Relaxed structures from a DFT study of Ti(CH3C(CH3)O) adsorbed on Si-terminated C54-TiSi2(111)

They can include metastable forms and reference structures, such as a clean host or a free molecule. Learned potentials proposed many of the starting structures, and made any amorphous part.

A slab (C3H6OSi48Ti25), relaxed in rev-vdW-DF2 with the first 30 atoms held:
83
Lattice="11.8869 0 0 -3.2621 11.4608 0 0 0 25" pbc="T T F"
Si 0.07 2.651 6
Si 6.014 2.651 6
Si 2.945 6.471 6
Si 8.889 6.471 6
Si -0.123 10.292 6
Si 5.82 10.292 6
Si 3.042 1.896 6.934
Si 8.986 1.896 6.934
Si -0.026 5.716 6.934
Si 5.917 5.716 6.934
Si 2.849 9.536 6.934
Si 8.792 9.536 6.934
Ti 5.072 0.384 7.256
Ti 11.016 0.384 7.256
Ti 2.004 4.204 7.256
Ti 7.947 4.204 7.256
Ti -1.065 8.024 7.256
Ti 4.879 8.024 7.256
Ti -0.968 3.448 8.19
Ti 4.975 3.448 8.19
Ti 1.907 7.269 8.19
Ti 7.85 7.269 8.19
Ti -1.162 11.089 8.19
Ti 4.782 11.089 8.19
Si 1.062 1.936 8.512
Si 7.005 1.936 8.512
Si 3.937 5.757 8.512
Si 9.88 5.757 8.512
Si 0.868 9.577 8.512
Si 6.812 9.577 8.512
Si 3.828 8.845 9.438
Si 4.003 1.219 9.463
Si 9.938 1.202 9.465
Si 0.923 5.012 9.451
Si 6.876 5.029 9.465
Si -2.137 8.84 9.467
Si 8.871 3.449 9.741
Si 2.929 3.462 9.73
Si -0.153 7.255 9.719
Si 2.727 11.089 9.742
Si 8.671 11.086 9.728
Si 5.805 7.266 9.751
Si 5.903 2.706 10.546
Si 8.775 6.509 10.541
Si 5.682 10.307 10.518
Si -0.056 2.698 10.553
Si 2.825 6.509 10.594
Si -0.248 10.362 10.574
Ti 1.774 8.814 10.909
Ti 7.749 8.817 11.148
Ti 1.999 1.194 11.161
Ti 7.934 1.158 11.153
Ti -1.045 5.022 11.153
Ti 4.871 5.014 11.161
Ti 4.937 0.433 11.917
Ti 10.889 0.436 11.892
Ti 1.88 4.248 11.894
Ti 7.813 4.27 11.902
Ti -1.123 8.072 11.918
Ti 4.66 8.052 11.908
Si 3.838 2.743 12.256
Si 9.766 2.749 12.265
Si 0.968 6.61 12.311
Si 6.673 6.567 12.292
Si -2.286 10.365 12.255
Si 3.549 10.347 12.411
Si 0.21 2.626 12.921
Si 6.17 2.591 12.909
Si 9.021 6.464 12.898
Si 5.934 10.239 12.852
Si 0.027 10.22 12.986
Si 3.271 6.209 13.211
Ti 2.034 8.621 13.649
O 2.526 7.676 15.134
C 3.197 6.386 15.174
H 5.164 7.303 15.31
H 1.323 5.311 15.399
H 5.108 5.587 15.792
C 4.559 6.541 15.826
H 2.773 4.385 15.867
C 2.308 5.382 15.884
H 2.158 5.683 16.935
H 4.445 6.843 16.881

A slab (C3H6OSi48Ti25), relaxed in rev-vdW-DF2 with the first 30 atoms held:
83
Lattice="11.8869 0 0 -3.2621 11.4608 0 0 0 25" pbc="T T F"
Si 0.07 2.651 6
Si 6.014 2.651 6
Si 2.945 6.471 6
Si 8.889 6.471 6
Si -0.123 10.292 6
Si 5.82 10.292 6
Si 3.042 1.896 6.934
Si 8.986 1.896 6.934
Si -0.026 5.716 6.934
Si 5.917 5.716 6.934
Si 2.849 9.536 6.934
Si 8.792 9.536 6.934
Ti 5.072 0.384 7.256
Ti 11.016 0.384 7.256
Ti 2.004 4.204 7.256
Ti 7.947 4.204 7.256
Ti -1.065 8.024 7.256
Ti 4.879 8.024 7.256
Ti -0.968 3.448 8.19
Ti 4.975 3.448 8.19
Ti 1.907 7.269 8.19
Ti 7.85 7.269 8.19
Ti -1.162 11.089 8.19
Ti 4.782 11.089 8.19
Si 1.062 1.936 8.512
Si 7.005 1.936 8.512
Si 3.937 5.757 8.512
Si 9.88 5.757 8.512
Si 0.868 9.577 8.512
Si 6.812 9.577 8.512
Si 3.991 1.206 9.464
Si 9.946 1.214 9.458
Si 0.933 5.027 9.465
Si 6.867 5.016 9.455
Si 3.804 8.839 9.458
Si -2.108 8.853 9.451
Si 2.927 3.453 9.742
Si 8.867 3.456 9.727
Si -0.132 7.266 9.745
Si 5.783 7.253 9.727
Si 2.722 11.094 9.716
Si 8.665 11.085 9.741
Si -0.041 2.703 10.545
Si 5.886 2.701 10.546
Si 2.826 6.512 10.545
Si -0.249 10.317 10.524
Si 8.768 6.506 10.553
Si 5.663 10.367 10.562
Ti 7.705 8.818 10.971
Ti 7.933 1.201 11.121
Ti 4.885 5.013 11.145
Ti 1.805 8.823 11.143
Ti 1.991 1.161 11.152
Ti -1.074 5.012 11.154
Ti 4.963 0.436 11.889
Ti 10.863 0.412 11.912
Ti 1.868 4.268 11.906
Ti 7.818 4.255 11.903
Ti -1.208 8.099 11.891
Ti 4.787 8.088 11.903
Si 3.822 2.741 12.258
Si 9.769 2.733 12.25
Si 0.74 6.567 12.291
Si 6.746 6.583 12.334
Si 3.712 10.385 12.265
Si -2.37 10.361 12.416
Si 0.208 2.585 12.906
Si 6.16 2.614 12.912
Si 3.089 6.45 12.902
Si 9.091 6.383 12.949
Si 0.017 10.268 12.867
Si 6 10.182 13.047
Ti 7.898 8.712 13.662
C 6.501 9.657 15.304
H 5.186 7.928 15.352
H 10.831 0.084 15.454
O 7.645 8.905 15.475
H 4.337 9.492 15.485
H 9.055 0.244 15.561
C 5.247 8.942 15.77
C 6.652 11.074 15.834
H 5.271 8.867 16.872
H 6.709 11.031 16.936

A slab (C3H6OSi48Ti25), relaxed in rev-vdW-DF2 with the first 30 atoms held:
83
Lattice="11.8869 0 0 -3.2621 11.4608 0 0 0 25" pbc="T T F"
Si 0.07 2.651 6
Si 6.014 2.651 6
Si 2.945 6.471 6
Si 8.889 6.471 6
Si -0.123 10.292 6
Si 5.82 10.292 6
Si 3.042 1.896 6.934
Si 8.986 1.896 6.934
Si -0.026 5.716 6.934
Si 5.917 5.716 6.934
Si 2.849 9.536 6.934
Si 8.792 9.536 6.934
Ti 5.072 0.384 7.256
Ti 11.016 0.384 7.256
Ti 2.004 4.204 7.256
Ti 7.947 4.204 7.256
Ti -1.065 8.024 7.256
Ti 4.879 8.024 7.256
Ti -0.968 3.448 8.19
Ti 4.975 3.448 8.19
Ti 1.907 7.269 8.19
Ti 7.85 7.269 8.19
Ti -1.162 11.089 8.19
Ti 4.782 11.089 8.19
Si 1.062 1.936 8.512
Si 7.005 1.936 8.512
Si 3.937 5.757 8.512
Si 9.88 5.757 8.512
Si 0.868 9.577 8.512
Si 6.812 9.577 8.512
Si -2.116 8.852 9.447
Si 3.981 1.207 9.465
Si 9.946 1.212 9.463
Si 0.925 5.03 9.463
Si 6.861 5.019 9.455
Si 3.801 8.851 9.463
Si 2.918 3.454 9.743
Si 8.865 3.452 9.739
Si -0.137 7.27 9.743
Si 5.782 7.262 9.741
Si 2.724 11.097 9.724
Si 8.682 11.088 9.756
Si -0.052 2.701 10.541
Si 5.884 2.697 10.543
Si 2.826 6.52 10.543
Si 8.763 6.499 10.535
Si -0.255 10.319 10.49
Si 5.697 10.343 10.541
Ti 7.746 8.817 10.983
Ti 4.879 5.018 11.144
Ti 1.79 8.821 11.128
Ti 1.965 1.149 11.179
Ti 7.94 1.187 11.158
Ti -1.079 5.015 11.155
Ti 10.861 0.444 11.888
Ti 4.92 0.466 11.877
Ti 1.848 4.285 11.903
Ti 7.793 4.27 11.901
Ti -1.227 8.114 11.885
Ti 4.756 8.116 11.919
Si 3.787 2.763 12.266
Si 9.742 2.752 12.274
Si 0.717 6.582 12.283
Si 3.567 10.383 12.269
Si 6.683 6.599 12.357
Si -2.461 10.325 12.648
Si -0.046 10.299 12.809
Si 0.183 2.624 12.903
Si 6.122 2.634 12.909
Si 9.017 6.443 12.927
Si 3.064 6.464 12.902
Si 5.859 10.324 12.939
Ti 7.774 8.745 13.689
H 0.948 0.529 15.312
H -1.256 8.334 15.332
C -2.795 9.873 15.285
H 11.084 0.173 15.355
O 8.059 9.009 15.491
H -0.632 10.005 15.46
C -1.459 9.334 15.737
C -3.078 11.299 15.7
H -1.472 9.267 16.84
H -3.055 11.357 16.805

A slab (C3H6OSi48Ti25), relaxed in rev-vdW-DF2 with the first 30 atoms held:
83
Lattice="11.8869 0 0 -3.2621 11.4608 0 0 0 25" pbc="T T F"
Si 0.07 2.651 6
Si 6.014 2.651 6
Si 2.945 6.471 6
Si 8.889 6.471 6
Si -0.123 10.292 6
Si 5.82 10.292 6
Si 3.042 1.896 6.934
Si 8.986 1.896 6.934
Si -0.026 5.716 6.934
Si 5.917 5.716 6.934
Si 2.849 9.536 6.934
Si 8.792 9.536 6.934
Ti 5.072 0.384 7.256
Ti 11.016 0.384 7.256
Ti 2.004 4.204 7.256
Ti 7.947 4.204 7.256
Ti -1.065 8.024 7.256
Ti 4.879 8.024 7.256
Ti -0.968 3.448 8.19
Ti 4.975 3.448 8.19
Ti 1.907 7.269 8.19
Ti 7.85 7.269 8.19
Ti -1.162 11.089 8.19
Ti 4.782 11.089 8.19
Si 1.062 1.936 8.512
Si 7.005 1.936 8.512
Si 3.937 5.757 8.512
Si 9.88 5.757 8.512
Si 0.868 9.577 8.512
Si 6.812 9.577 8.512
Si -2.116 8.852 9.447
Si 3.981 1.207 9.465
Si 9.946 1.213 9.462
Si 0.925 5.031 9.463
Si 6.861 5.019 9.455
Si 3.801 8.851 9.463
Si 2.918 3.454 9.743
Si 8.865 3.452 9.739
Si -0.137 7.27 9.743
Si 5.782 7.263 9.741
Si 2.724 11.097 9.725
Si 8.682 11.088 9.755
Si -0.052 2.701 10.541
Si 5.883 2.697 10.543
Si 2.826 6.519 10.543
Si 8.763 6.5 10.536
Si -0.255 10.319 10.49
Si 5.697 10.343 10.541
Ti 7.746 8.818 10.983
Ti 4.879 5.019 11.144
Ti 1.79 8.821 11.127
Ti 1.965 1.149 11.179
Ti 7.94 1.187 11.158
Ti -1.079 5.015 11.155
Ti 10.861 0.444 11.888
Ti 4.92 0.466 11.877
Ti 1.848 4.286 11.903
Ti 7.793 4.27 11.901
Ti -1.227 8.115 11.886
Ti 4.756 8.116 11.919
Si 3.787 2.763 12.266
Si 9.742 2.752 12.274
Si 0.717 6.582 12.283
Si 3.567 10.383 12.269
Si 6.683 6.599 12.357
Si -2.461 10.325 12.649
Si -0.045 10.299 12.809
Si 0.182 2.626 12.902
Si 6.122 2.635 12.909
Si 9.018 6.443 12.928
Si 3.063 6.465 12.902
Si 5.859 10.324 12.938
Ti 7.774 8.746 13.69
H 11.074 0.179 15.337
H 0.936 0.542 15.31
H -1.258 8.349 15.343
C -2.799 9.885 15.283
O 8.059 9.018 15.491
H -0.636 10.021 15.458
C -1.462 9.352 15.741
C -3.09 11.311 15.693
H -1.475 9.293 16.845
H -3.08 11.371 16.798
